Relaxed surfaces of Ca3Mg6SnSi3Ge (P63)

Miller indices refer to the conventional cell with roughly a = 7.5 Å, c = 13.2 Å. A slab's termination, or an adsorbate's site, needn't be the most stable one. Unless it was free, the lattice is the bulk crystal's, which may come from another functional.

A (11-20) slab (18 Ca, 6 Ge, 36 Mg, 18 Si and 6 Sn atoms), relaxed in r2SCAN:
84
Lattice="12.7821 0 0 0 13.3215 0 0 0 26.003" pbc="T T F"
Ca 1.748 3.335 7.856
Ca 7.059 3.34 7.939
Mg 1.962 7.133 8.03
Mg 1.97 12.846 8.041
Mg 6.826 7.722 8.527
Mg 6.804 12.251 8.532
Mg 10.043 7.715 8.564
Mg 10.048 12.263 8.554
Ca 10.761 3.329 8.825
Si 0.242 1.258 9.139
Si 0.237 5.406 9.149
Ge 8.508 1.077 9.206
Si 8.506 5.597 9.231
Sn 8.416 9.992 9.218
Si 12.594 7.826 9.323
Si 12.594 12.161 9.33
Sn 4.422 3.332 9.391
Ge 4.192 7.738 9.37
Si 4.186 12.263 9.389
Ca 2.078 9.992 9.76
Mg 2.767 1.124 10.289
Mg 2.763 5.537 10.298
Mg 5.792 0.984 10.392
Mg 5.805 5.673 10.389
Ca 5.663 9.992 10.78
Mg 10.913 5.854 10.942
Ca 11.189 9.993 10.856
Mg 10.931 0.796 10.95
Mg 8.305 7.405 11.34
Mg 8.317 12.575 11.343
Ca 7.95 3.332 11.375
Ca 0.744 3.33 11.46
Mg 0.541 7.648 11.961
Mg 0.527 12.32 11.977
Mg 3.683 7.732 12.132
Mg 3.687 12.242 12.118
Ca 4.341 3.333 12.59
Sn 10.782 3.327 12.86
Ge 2.166 1.059 13.034
Si 6.549 1.208 13.011
Si 6.545 5.453 13.015
Si 2.165 5.614 13.03
Ge 10.616 7.719 12.969
Si 6.233 7.868 12.992
Si 6.237 12.114 12.988
Si 10.617 12.274 12.973
Sn 2 9.988 13.143
Ca 8.441 9.993 13.413
Mg 9.099 1.071 13.871
Mg 9.095 5.581 13.885
Mg 12.241 0.987 14.042
Mg 12.255 5.659 14.026
Ca 12.038 9.991 14.543
Ca 4.832 9.992 14.628
Mg 4.478 0.744 14.663
Mg 4.466 5.914 14.66
Ca 1.593 3.332 15.147
Mg 1.851 7.456 15.053
Mg 1.87 12.514 15.061
Ca 7.119 3.331 15.223
Mg 6.99 7.645 15.611
Mg 6.977 12.334 15.614
Mg 10.015 7.785 15.714
Mg 10.019 12.198 15.705
Ca 10.704 3.331 16.243
Ge 8.59 1.077 16.633
Si 8.596 5.602 16.614
Sn 8.36 9.993 16.612
Si 0.188 1.166 16.681
Si 0.188 5.5 16.673
Sn 4.366 3.332 16.785
Ge 4.274 7.738 16.797
Si 4.276 12.257 16.772
Si 12.54 7.918 16.864
Si 12.546 12.067 16.854
Ca 2.021 9.99 17.178
Mg 2.739 1.054 17.439
Mg 2.734 5.603 17.449
Mg 5.956 1.061 17.476
Mg 5.978 5.59 17.471
Mg 10.82 0.472 17.973
Mg 10.812 6.185 17.962
Ca 5.723 10 18.064
Ca 11.034 9.996 18.147

A (11-20) slab (18 Ca, 6 Ge, 36 Mg, 18 Si and 6 Sn atoms), relaxed in r2SCAN:
84
Lattice="12.7821 0 0 0 13.3215 0 0 0 26.1762" pbc="T T F"
Mg 4.264 1.031 7.692
Ca 1.538 3.165 7.825
Mg 1.811 12.901 7.822
Ca 7.019 3.369 8.023
Mg 6.828 7.741 8.621
Mg 6.823 12.255 8.583
Mg 10.044 7.625 8.7
Mg 10.099 12.32 8.691
Ca 10.641 3.235 8.895
Si 12.778 5.27 9.163
Ge 8.457 1.081 9.326
Sn 8.457 10 9.325
Si 12.647 12.023 9.28
Si 0.066 1.143 9.362
Sn 4.274 3.396 9.4
Si 8.456 5.575 9.364
Si 4.163 12.265 9.399
Si 12.582 7.574 9.516
Ge 4.295 7.78 9.474
Ca 2.113 9.828 9.648
Mg 2.499 5.896 9.883
Mg 2.643 1.062 10.325
Mg 5.749 5.706 10.436
Mg 5.772 0.986 10.472
Ca 11.253 9.914 10.913
Ca 5.677 9.999 10.913
Mg 10.851 5.78 11.084
Mg 10.815 0.922 11.199
Mg 8.303 7.451 11.407
Mg 8.335 12.503 11.389
Ca 0.721 3.386 11.514
Ca 7.955 3.356 11.503
Mg 0.505 12.359 11.903
Mg 0.565 7.588 12.127
Mg 3.772 7.619 12.162
Mg 3.728 12.291 12.205
Ca 4.281 3.35 12.64
Si 6.481 1.228 13.043
Si 10.627 12.245 13.048
Ge 2.149 1.065 13.077
Sn 10.76 3.341 13.105
Si 6.494 5.484 13.084
Si 2.155 5.584 13.128
Ge 10.633 7.726 13.099
Si 6.301 7.889 13.133
Sn 2.022 10.002 13.071
Si 6.288 12.145 13.092
Ca 8.501 10.011 13.536
Mg 12.217 0.928 14.049
Mg 9.01 0.958 14.014
Mg 9.054 5.63 13.972
Mg 12.278 5.698 14.273
Ca 4.827 10.017 14.673
Ca 12.061 10.046 14.663
Mg 4.479 0.791 14.769
Mg 4.447 5.842 14.787
Mg 1.967 7.583 14.977
Mg 1.931 12.441 15.092
Ca 1.53 3.254 15.263
Ca 7.105 3.338 15.263
Mg 7.01 7.647 15.704
Mg 7.033 12.366 15.741
Mg 10.139 7.723 15.852
Mg 10.283 12.556 16.293
Ca 10.669 3.168 16.528
Si 0.2 0.913 16.66
Ge 8.487 1.119 16.702
Si 8.619 5.604 16.778
Ge 4.325 7.742 16.85
Si 12.716 7.803 16.814
Sn 8.508 10.057 16.776
Si 4.326 12.236 16.812
Sn 4.325 3.339 16.851
Si 0.135 5.362 16.896
Si 0.004 11.931 17.013
Ca 2.141 9.896 17.281
Mg 2.738 0.964 17.476
Mg 2.683 5.659 17.485
Mg 5.954 1.081 17.555
Mg 5.959 5.595 17.593
Ca 5.763 10.03 18.153
Mg 10.971 6.24 18.355
Ca 11.244 9.826 18.351
Mg 8.518 7.692 18.484

A (11-23) slab (24 Ca, 8 Ge, 48 Mg, 24 Si and 8 Sn atoms), relaxed in r2SCAN with the first 56 atoms held:
112
Lattice="12.7821 0 0 6.391 17.3205 0 0 0 25.086" pbc="T T F"
Si 12.782 14.438 10.349
Mg 14.79 17.256 10.348
Sn 8.521 2.971 10.415
Ge 14.912 8.713 10.389
Si 8.521 14.554 10.445
Mg 14.803 5.935 10.549
Si 6.391 8.823 10.481
Ca 7.911 11.481 10.593
Ca 13.418 11.453 10.628
Ca 2.156 2.644 10.807
Mg 6.948 16.776 10.926
Mg 8.955 8.088 10.959
Mg 6.932 5.457 11.124
Mg 12.226 7.952 11.123
Mg 10.218 16.64 11.089
Mg 15.344 14.083 11.165
Mg 10.22 5.336 11.27
Mg 5.85 13.962 11.311
Ca 4.235 10.777 11.441
Ca 5.755 1.968 11.62
Ca 11.262 1.939 11.654
Mg 4.384 7.472 11.7
Si 12.782 4.598 11.768
Sn 10.652 10.452 11.834
Ge 17.043 16.194 11.808
Si 4.261 4.715 11.864
Mg 10.761 13.484 11.886
Si 12.782 16.305 11.9
Ge 8.521 6.355 13.227
Si 6.391 12.08 13.187
Mg 8.399 14.898 13.186
Sn 2.13 0.612 13.253
Si 12.782 6.465 13.319
Si 14.912 12.196 13.283
Mg 8.412 3.577 13.387
Ca 14.302 9.123 13.431
Ca 7.027 9.094 13.466
Ca 8.547 0.285 13.645
Mg 2.564 5.73 13.797
Mg 13.339 14.418 13.764
Mg 16.609 14.282 13.927
Mg 13.323 3.099 13.962
Mg 5.835 5.594 13.961
Mg 8.953 11.725 14.003
Mg 3.829 2.977 14.108
Mg 12.241 11.604 14.149
Ca 10.626 8.419 14.279
Mg 10.775 5.114 14.538
Ca 11.262 16.902 14.492
Ca 18.537 16.93 14.458
Si 6.391 2.24 14.606
Ge 10.652 13.836 14.646
Si 10.652 2.356 14.702
Sn 4.261 8.093 14.672
Mg 4.37 11.126 14.724
Si 6.391 13.946 14.738
Sn 2.083 5.445 7.544
Mg 2.145 2.583 7.572
Si 12.894 11.046 7.7
Ge 8.47 11.138 7.659
Ca 14.292 13.749 7.745
Si 14.817 16.805 7.685
Ca 7.032 13.778 7.819
Mg 8.289 8.528 7.981
Si 6.487 16.697 8.011
Mg 7.044 1.72 8.146
Ca 8.538 5.215 8.146
Mg 13.235 8.058 8.142
Mg 10.174 1.424 8.22
Mg 15.372 10.46 8.214
Mg 5.903 10.394 8.277
Mg 9.047 16.585 8.345
Mg 3.765 7.572 8.389
Ca 10.671 13.029 8.544
Mg 10.755 9.862 8.709
Mg 12.318 16.43 8.661
Ca 4.777 4.413 8.843
Ca 12.215 4.492 8.807
Ge 4.309 1.337 8.87
Si 12.786 1.518 8.897
Si 6.313 7.015 8.876
Mg 16.988 15.655 8.877
Si 10.614 7.1 9.005
Sn 17.054 12.734 8.979
Ge 2.162 3.973 16.1
Sn 14.902 15.651 16.108
Si 6.472 4.048 16.21
Ca 8.002 6.649 16.239
Si 12.759 9.558 16.18
Si 8.47 9.734 16.205
Mg 14.958 12.733 16.188
Ca 13.346 6.576 16.276
Mg 2.038 1.194 16.39
Mg 6.863 11.944 16.402
Ca 8.502 15.362 16.54
Mg 9.025 3.492 16.678
Mg 10.149 11.749 16.736
Mg 6.864 0.652 16.802
Mg 10.194 0.608 16.85
Mg 12.313 2.992 16.937
Ca 4.249 5.846 16.941
Mg 5.751 9.341 16.928
Mg 15.377 9.645 16.856
Mg 4.507 2.523 17.104
Si 12.703 11.685 17.104
Ca 12.14 14.612 17.272
Ca 17.662 14.64 17.342
Si 12.668 0.018 17.383
Ge 4.354 11.59 17.437
Si 10.708 17.251 17.401
Sn 10.697 5.622 17.54
Mg 10.615 8.479 17.501

A (10-12) slab (18 Ca, 6 Ge, 36 Mg, 18 Si and 6 Sn atoms), relaxed in r2SCAN with the first 42 atoms held:
84
Lattice="7.3797 0 0 0 18.462 0 0 0 30.173" pbc="T T F"
Sn 0 4.262 12.1
Ca 4.2 4.279 12.081
Si 3.69 7.373 12.133
Mg 5.482 16.75 12.122
Si 3.69 1.259 12.172
Si 0 10.49 12.172
Mg 4.74 9.917 12.393
Mg 6.525 7.145 12.512
Ca 5.768 13.069 12.54
Ca 2.122 12.458 13.177
Mg 1.802 8.913 13.44
Mg 0.854 15.498 13.426
Ge 0 18.143 13.609
Si 3.69 15.129 13.67
Mg 1.898 5.893 13.817
Mg 2.852 17.758 13.842
Ca 1.568 2.345 14.096
Ca 5.302 1.734 14.733
Mg 4.528 7.653 14.753
Mg 6.336 4.868 14.884
Si 3.69 4.314 15.103
Ge 0 7.437 15.146
Si 0 13.545 15.103
Sn 3.69 10.543 15.175
Ca 6.87 10.524 15.192
Mg 5.578 16.499 15.154
Mg 4.734 13.35 15.665
Mg 2.639 15.494 16.201
Si 0 2.948 16.745
Mg 1.792 12.325 16.733
Ca 0.51 18.316 16.692
Sn 3.69 18.299 16.712
Si 3.69 6.066 16.783
Si 0 15.297 16.783
Mg 1.05 5.492 17.005
Mg 2.836 2.72 17.124
Ca 2.078 8.644 17.151
Ca 5.812 8.033 17.789
Mg 4.544 11.074 18.038
Mg 5.492 4.488 18.051
Ge 3.69 13.718 18.221
Si 0 10.704 18.282
Mg 1.492 3.375 7.858
Ca 6.043 17.199 8.733
Si 0.007 1.254 9.041
Ge 3.667 4.218 9.054
Mg 4.508 1.657 9.172
Mg 6.42 3.844 9.265
Ca 5.172 6.83 9.507
Mg 5.719 10.767 9.635
Ca 1.564 6.137 10.086
Mg 1 12.276 10.198
Si 7.305 8.783 10.319
Mg 2.446 9.482 10.52
Sn 7.358 14.94 10.463
Si 3.759 17.944 10.462
Mg 1.848 2.532 10.618
Ge 3.625 11.869 10.62
Ca 3.229 14.957 10.61
Mg 1.139 17.8 10.854
Mg 6.364 1.415 11.587
Mg 5.641 1.502 18.352
Mg 6.488 13.409 18.505
Ca 5.246 16.39 18.663
Mg 2.696 0.42 19.402
Ca 1.575 15.77 19.398
Mg 1.014 3.229 19.596
Si 3.649 8.987 19.647
Ca 3.17 6.058 19.728
Ge 3.788 2.998 19.777
Mg 1.669 12.245 19.819
Si 0.003 18.36 19.754
Sn 7.338 6.135 19.856
Mg 1.027 8.868 20.114
Si 3.687 10.914 20.825
Mg 6.271 11.349 20.771
Si 3.748 16.97 21.229
Mg 4.953 0.848 21.296
Ca 4.067 13.901 21.335
Sn 7.327 13.928 21.437
Si 0.075 1.542 21.613
Ca 5.926 3.999 21.601
Mg 6.358 16.586 21.635
Mg 1.759 18.176 22.248

A (10-10) slab (12 Ca, 4 Ge, 24 Mg, 12 Si and 4 Sn atoms), relaxed in r2SCAN:
56
Lattice="7.3797 0 0 0 13.3215 0 0 0 26.5391" pbc="T T F"
Ca 4.328 9.991 7.845
Mg 4.814 0.599 7.895
Mg 4.821 6.06 7.899
Sn 0.132 9.989 7.854
Mg 1.722 7.526 7.998
Mg 1.722 12.442 7.994
Ge 0.022 1.153 8.105
Si 0.015 5.526 8.137
Ca 2.037 3.34 8.313
Ca 5.86 3.334 9.506
Mg 6.576 7.729 9.505
Mg 6.577 12.248 9.512
Si 3.833 7.787 9.756
Si 3.832 12.197 9.76
Si 3.611 1.283 10.177
Si 3.614 5.385 10.185
Mg 0.95 1.121 10.691
Mg 0.947 5.533 10.684
Ca 1.689 9.99 10.651
Ca 5.411 9.992 11.451
Mg 5.527 0.995 12.108
Mg 5.519 5.653 12.134
Ge 0.031 7.722 12.19
Si 0.03 12.27 12.183
Ca 3.158 3.332 12.32
Mg 2.875 7.414 12.427
Mg 2.855 12.557 12.422
Sn 7.359 3.329 12.516
Sn 3.711 9.99 14.023
Mg 0.815 0.753 14.113
Mg 0.835 5.897 14.117
Ca 0.532 9.993 14.219
Ge 3.659 1.061 14.349
Si 3.659 5.609 14.356
Mg 5.543 7.655 14.431
Mg 5.55 12.314 14.405
Ca 5.659 3.332 15.088
Mg 2.74 7.782 15.848
Ca 2.001 3.329 15.888
Mg 2.743 12.194 15.855
Si 0.079 7.943 16.362
Si 0.076 12.045 16.354
Si 7.236 1.127 16.783
Si 7.238 5.536 16.779
Mg 4.493 1.069 17.034
Mg 4.492 5.587 17.027
Ca 5.209 9.995 17.033
Ca 1.653 10.001 18.226
Ge 3.668 7.813 18.434
Si 3.675 12.187 18.402
Mg 1.968 0.866 18.541
Mg 1.968 5.781 18.545
Mg 6.256 7.26 18.644
Mg 6.249 12.72 18.64
Sn 3.558 3.328 18.685
Ca 6.741 3.33 18.695

A (0001) slab (6 Ca, 2 Ge, 12 Mg, 6 Si and 2 Sn atoms), relaxed in r2SCAN with the first 9 atoms held:
28
Lattice="7.3797 0 0 -3.6899 6.391 0 0 0 26.2258" pbc="T T F"
Mg 0.838 2.564 11.795
Mg -1.888 4.384 11.795
Mg 1.05 5.835 11.795
Ge 3.69 2.13 11.911
Si 0 0 12.055
Ca 2.122 0.636 14.171
Ca 5.768 1.52 14.171
Ca 3.18 4.235 14.171
Sn 0 4.261 14.172
Sn 3.69 2.13 7.371
Ca 0.555 2.132 7.655
Ca -2.121 4.844 7.655
Ca 1.566 5.805 7.655
Si 0 0 9.625
Si 0 4.261 9.702
Mg 2.668 0.581 9.86
Mg 5.542 2.02 9.86
Mg 2.859 3.79 9.86
Si 0 0 16.184
Si 3.69 2.13 16.584
Mg 0.888 2.514 16.587
Mg -1.957 4.365 16.587
Mg 1.069 5.903 16.587
Mg 2.564 0.331 18.426
Mg 5.811 2.055 18.426
Mg 2.694 4.005 18.426
Ge 0 4.261 18.478
Si 0 0 18.612

A (11-22) slab (24 Ca, 8 Ge, 48 Mg, 24 Si and 8 Sn atoms), relaxed in r2SCAN with the first 44 atoms held:
112
Lattice="12.7821 0 0 0 15.229 0 0 0 28.3519" pbc="T T F"
Si 6.391 5.23 12.184
Si 0 12.844 12.184
Mg 6.948 0.02 12.316
Si 10.652 5.362 12.258
Si 8.521 12.977 12.258
Ca 12.146 2.618 12.529
Mg 10.218 15.146 12.502
Ca 4.871 2.596 12.568
Ca 0.636 9.964 13.015
Ca 7.911 9.985 12.976
Mg 2.562 12.648 13.052
Mg 5.85 12.556 13.218
Ge 2.13 7.227 13.291
Ge 4.261 14.842 13.291
Si 6.391 7.353 13.361
Si 0 14.968 13.361
Ca 4.235 9.451 13.94
Mg 10.761 12.194 13.872
Mg 2.021 4.528 13.965
Mg 8.955 6.719 13.967
Mg 12.226 6.616 14.153
Sn 8.521 1.59 14.386
Sn 10.652 9.205 14.386
Mg 6.932 4.165 14.62
Ca 2.156 1.342 14.832
Mg 10.22 4.073 14.785
Mg 4.384 6.252 14.81
Mg 8.399 13.825 14.886
Si 0 3.442 15.412
Si 6.391 11.056 15.412
Si 4.261 3.574 15.485
Si 2.13 11.189 15.485
Mg 0.557 13.461 15.543
Mg 3.827 13.358 15.729
Ca 5.755 0.83 15.757
Ca 11.262 0.808 15.796
Ca 1.52 8.197 16.203
Ca 7.027 8.175 16.242
Mg 8.953 10.86 16.28
Mg 12.241 10.768 16.446
Ge 8.521 5.439 16.519
Ge 10.652 13.054 16.519
Si 0 5.565 16.588
Si 6.391 13.18 16.588
Mg 1.21 9.041 7.756
Sn 8.499 5.151 7.897
Mg 6.911 7.469 8.302
Ca 2.124 5.586 8.365
Mg 10.033 7.523 8.375
Mg 3.97 9.641 8.425
Mg 8.557 2.399 8.481
Si 12.568 7.192 9.019
Mg 0.704 1.723 9.149
Si 4.386 7.122 9.129
Si 6.341 14.638 9.061
Si 2.066 14.704 9.142
Mg 3.961 1.274 9.248
Ca 5.766 4.428 9.367
Ca 11.214 4.518 9.372
Ca 1.561 11.836 9.701
Ca 7.023 11.841 9.802
Ge 10.736 1.494 9.944
Mg 8.824 14.768 9.866
Ge 8.48 9.077 9.997
Si 6.521 1.573 10.065
Si 0.012 9.324 10.151
Mg 12.354 14.556 10.224
Mg 4.289 13.799 10.554
Mg 8.402 6.3 10.741
Ca 10.599 11.271 10.707
Sn 2.209 3.513 10.817
Mg 2.52 8.496 10.754
Mg 5.876 8.44 10.929
Sn 4.307 10.949 11.132
Mg 0.527 5.987 11.394
Mg 10.794 8.032 11.479
Ca 8.569 3.163 11.642
Mg 3.873 5.922 11.582
Mg 2.074 0.395 11.683
Ca 10.597 7.608 17.132
Mg 4.318 10.406 17.078
Mg 2.523 4.812 17.239
Mg 5.818 4.763 17.348
Mg 8.349 2.769 17.397
Sn 2.12 15.042 17.543
Mg 0.567 2.298 17.885
Sn 4.185 7.283 17.924
Mg 10.795 4.458 18.03
Ca 8.577 14.766 18.089
Mg 2.12 12.25 18.203
Mg 3.792 2.195 18.297
Mg 6.842 11.479 18.559
Si 6.348 1.431 18.688
Si 12.642 9.205 18.699
Si 10.718 1.734 18.751
Si 8.445 9.319 18.793
Mg 10.338 11.259 18.913
Ca 4.803 14.186 19.039
Ca 12.216 14.222 18.975
Ca 7.929 6.216 19.387
Ca 0.649 6.345 19.429
Mg 2.436 9.513 19.477
Si 6.647 3.561 19.634
Mg 5.719 9.057 19.573
Si 0.057 11.376 19.648
Ge 2.012 3.669 19.686
Ge 4.338 11.331 19.675
Mg 10.572 8.375 20.267
Mg 9.159 3.251 20.374
Ca 4.284 5.133 20.389
Mg 12.293 3.316 20.471
Sn 10.667 5.642 20.852

A (20-23) slab (24 Ca, 8 Ge, 48 Mg, 24 Si and 8 Sn atoms), relaxed in r2SCAN with the first 52 atoms held:
112
Lattice="7.3797 0 0 3.6899 32.8247 0 0 0 24.9505" pbc="T T F"
Si 7.38 15.237 10.467
Si 3.69 26.346 10.588
Ca 9.457 28.951 10.591
Ge 7.38 1.3 10.937
Mg 4.528 9.354 10.949
Mg 8.43 25.81 10.888
Ca 1.568 4.007 11.044
Sn 3.69 12.274 10.96
Ca 6.87 12.258 10.981
Si 7.38 23.254 10.988
Mg 4.734 15.122 11.052
Mg 4.544 31.481 11.127
Mg 2.852 0.952 11.221
Mg 2.639 17.321 11.281
Ca 5.812 28.435 11.308
Ge 7.38 9.195 11.369
Sn 3.69 20.169 11.393
Ca 7.89 20.184 11.371
Mg 2.836 23.081 11.395
Si 7.38 31.15 11.42
Mg 6.336 6.615 11.47
Ca 5.302 3.491 11.761
Si 3.69 6.097 11.764
Si 7.38 17.207 11.885
Mg 5.492 24.962 12.066
Mg 1.792 14.258 12.253
Mg 9.268 32.714 12.697
Mg 5.588 22.025 12.863
Si 3.69 29.782 13.061
Si 3.69 8.067 13.182
Ca 2.078 10.672 13.184
Mg 1.05 7.531 13.482
Ge 3.69 15.846 13.53
Mg 8.217 23.899 13.543
Si 7.38 4.976 13.582
Ca 5.257 18.552 13.638
Ca 3.18 26.804 13.574
Sn 7.38 26.82 13.554
Mg 8.424 29.668 13.646
Mg 4.544 13.202 13.721
Mg 6.542 15.498 13.814
Ca 5.812 10.156 13.901
Mg 6.329 31.866 13.875
Ca 0.51 1.905 13.965
Sn 3.69 1.891 13.986
Mg 2.836 4.803 13.989
Si 7.38 12.871 14.014
Ge 3.69 23.741 13.963
Mg 2.646 21.161 14.064
Ca 8.992 18.036 14.355
Si 7.38 20.643 14.358
Si 3.69 31.753 14.479
Mg 1.739 3.184 7.774
Si 7.283 11.941 7.989
Mg 9.421 26.228 8.033
Ca 5.797 14.486 8.085
Mg 0.894 0.317 8.344
Si 3.477 0.796 8.288
Mg 4.839 11.071 8.33
Ge 7.532 19.686 8.4
Mg 4.694 27.822 8.389
Sn 3.685 30.46 8.359
Ca 6.934 30.572 8.368
Si 3.735 8.704 8.468
Ca 8.874 22.314 8.528
Mg 6.35 2.816 8.747
Sn 7.464 5.601 8.71
Ca 4.187 5.797 8.745
Mg 6.471 8.552 8.715
Mg 2.824 19.139 8.736
Ca 2.008 13.898 8.763
Mg 8.268 17.098 8.767
Si 3.613 16.538 8.863
Ge 7.326 27.484 8.862
Si 3.627 24.367 9.019
Mg 6.145 25.116 9.065
Mg 1.775 10.43 9.196
Ca 5.391 21.759 9.21
Si 3.8 2.83 9.355
Mg 9.233 32.444 9.645
Mg 5.609 18.134 9.857
Mg 1.934 7.558 10.257
Mg 5.455 6.607 14.671
Mg 5.456 28.832 15.092
Mg 1.828 14.528 15.307
Si 3.575 11.333 15.59
Mg 5.607 3.733 15.706
Ca 5.677 25.233 15.738
Mg 4.937 21.855 15.878
Si 7.447 22.62 15.936
Si 3.746 19.517 16.065
Ge 7.451 30.455 16.111
Ca 5.377 0.272 16.187
Mg 0.879 5.566 16.226
Ca 3.187 8.364 16.2
Sn 7.291 8.558 16.239
Mg 8.397 11.346 16.178
Mg 8.268 27.842 16.201
Mg 10.198 29.882 16.171
Ca 9.575 24.682 16.414
Ge 3.654 5.468 16.511
Si 3.531 27.307 16.517
Mg 2.556 3.081 16.621
Mg 6.485 13.841 16.583
Ca 4.131 16.419 16.58
Sn 7.384 16.526 16.587
Mg 6.358 19.158 16.553
Si 3.906 13.364 16.656
Si 7.48 2.249 16.949
Mg 9.024 20.738 16.901
Ca 5.274 32.517 16.852
Mg 5.636 10.974 17.173

A (10-11) slab (12 Ca, 4 Ge, 24 Mg, 12 Si and 4 Sn atoms), relaxed in r2SCAN with the first 18 atoms held:
56
Lattice="7.3797 0 0 3.6899 14.7753 0 0 0 26.4039" pbc="T T F"
Mg 4.528 11.218 11.303
Mg 5.482 1.5 11.726
Ge 7.38 11.135 11.744
Ca 1.568 5.97 12.335
Mg 6.336 8.613 12.297
Ge 7.38 3.287 12.705
Si 3.69 8.155 12.677
Mg 2.852 2.994 13.045
Ca 5.302 5.588 13.132
Ca 9.457 12.908 13.272
Mg 0.854 0.718 13.356
Si 3.69 0.443 13.703
Si 3.69 10.343 13.727
Mg 8.43 9.868 14.116
Ca 5.812 12.526 14.069
Mg 5.578 2.207 14.686
Si 7.38 7.37 14.664
Mg 2.836 7.271 15.095
Ca 2.093 0.997 7.605
Si 7.235 13.211 7.95
Si 7.298 3.027 8.056
Mg 4.723 3.692 8.125
Ca 5.626 0.511 8.355
Mg 4.793 12.433 8.413
Mg 1.656 4.895 8.807
Si 3.721 10.132 8.984
Mg 6.47 10.059 9.26
Mg 9.132 11.95 9.394
Ca 4.213 7.316 9.739
Sn 7.482 7.262 9.799
Si 3.558 2.114 9.921
Mg 6.47 4.501 10.285
Mg 0.906 2.065 10.416
Si 3.74 4.433 10.621
Ca 6.861 14.04 10.848
Sn 3.615 14.067 10.783
Mg 9.301 9.329 10.937
Mg 5.468 9.166 15.449
Sn 3.763 4.427 15.621
Ca 7.9 4.458 15.55
Si 3.644 14.068 15.779
Mg 2.775 1.651 15.974
Mg 8.289 13.998 16.102
Si 7.508 1.612 16.486
Sn 7.278 11.233 16.606
Ca 3.166 11.182 16.663
Mg 5.632 6.541 16.97
Mg 8.264 8.41 17.142
Ge 3.67 8.381 17.449
Mg 5.728 13.587 17.596
Mg 2.596 6.058 17.995
Ca 5.446 3.221 18.051
Mg 6.352 0.024 18.277
Ge 3.765 0.704 18.382
Si 7.525 5.307 18.442
Ca 1.59 2.74 18.796

A (10-13) slab (18 Ca, 6 Ge, 36 Mg, 18 Si and 6 Sn atoms), relaxed in r2SCAN with the first 35 atoms held:
84
Lattice="7.3797 0 0 3.6899 23.3468 0 0 0 27.0789" pbc="T T F"
Ca 2.078 5.502 11.323
Mg 5.492 1.25 11.384
Mg 1.792 9.193 11.64
Mg 2.639 12.405 11.744
Ca 5.812 4.777 11.827
Mg 6.336 20.347 12.001
Si 3.69 19.76 12.106
Si 7.38 12.096 12.276
Mg 4.528 23.102 12.422
Mg 4.544 7.709 12.671
Si 7.38 7.298 12.837
Sn 3.69 15.053 12.798
Ca 7.89 15.074 12.783
Ge 7.38 22.813 12.765
Ca 3.18 2.484 13.42
Sn 7.38 2.505 13.406
Ge 3.69 10.265 13.373
Si 7.38 18.097 13.445
Mg 6.542 9.842 13.525
Mg 2.836 17.798 13.772
Si 3.69 5.463 13.929
Si 3.69 21.145 14.099
Mg 8.43 20.54 14.203
Mg 1.044 5.16 14.442
Ca 5.257 12.781 14.376
Mg 1.888 8.348 14.563
Mg 5.588 16.313 14.803
Ca 8.992 12.055 14.88
Ca 5.768 0.254 14.969
Mg 5.492 19.348 15.031
Mg 5.482 3.945 15.286
Mg 6.329 7.156 15.391
Ca 5.812 22.875 15.473
Mg 2.646 15.098 15.648
Si 7.38 14.512 15.752
Ca 8.805 22.8 7.767
Mg 1.896 3.831 7.93
Si 3.668 1.998 8.17
Ca 2.361 10.252 8.424
Mg 5.236 14.886 8.432
Mg 6.197 2.43 8.644
Mg 4.644 5.064 8.834
Sn 7.385 20.44 9.099
Ge 7.305 4.749 9.243
Si 3.689 12.7 9.203
Ca 4.253 20.526 9.249
Mg 8.188 13.026 9.374
Si 7.303 0.069 9.742
Sn 3.674 7.713 9.681
Ca 6.899 7.713 9.807
Ge 7.36 15.513 9.795
Mg 6.421 23.252 9.947
Mg 2.717 15.156 9.967
Si 7.446 10.674 10.256
Si 3.68 3.033 10.437
Mg 0.998 2.475 10.646
Mg 4.828 10.444 10.646
Ca 8.831 18.148 10.713
Mg 5.541 13.62 11.022
Mg 9.211 21.583 11.123
Ca 5.341 17.315 11.195
Si 3.676 6.88 15.953
Mg 0.904 2.471 16.106
Mg 8.41 17.85 16.3
Ca 4.175 9.841 16.391
Sn 7.402 9.831 16.507
Ge 3.793 17.57 16.479
Si 3.668 2.023 16.655
Mg 2.834 4.557 16.893
Ge 7.397 4.911 17.013
Si 3.77 12.856 16.987
Ca 10.595 20.61 17.014
Sn 7.368 20.631 17.151
Mg 6.413 12.432 17.318
Si 7.312 0.273 17.39
Mg 4.953 15.146 17.544
Ca 1.338 7.34 17.787
Si 7.486 15.724 17.915
Mg 5.951 2.79 18.094
Mg 8.495 23.182 18.218
Mg 9.161 13.794 18.271
Ca 5.957 18.17 18.444
Mg 1.956 1.364 18.735
Si 6.918 0.854 19.678
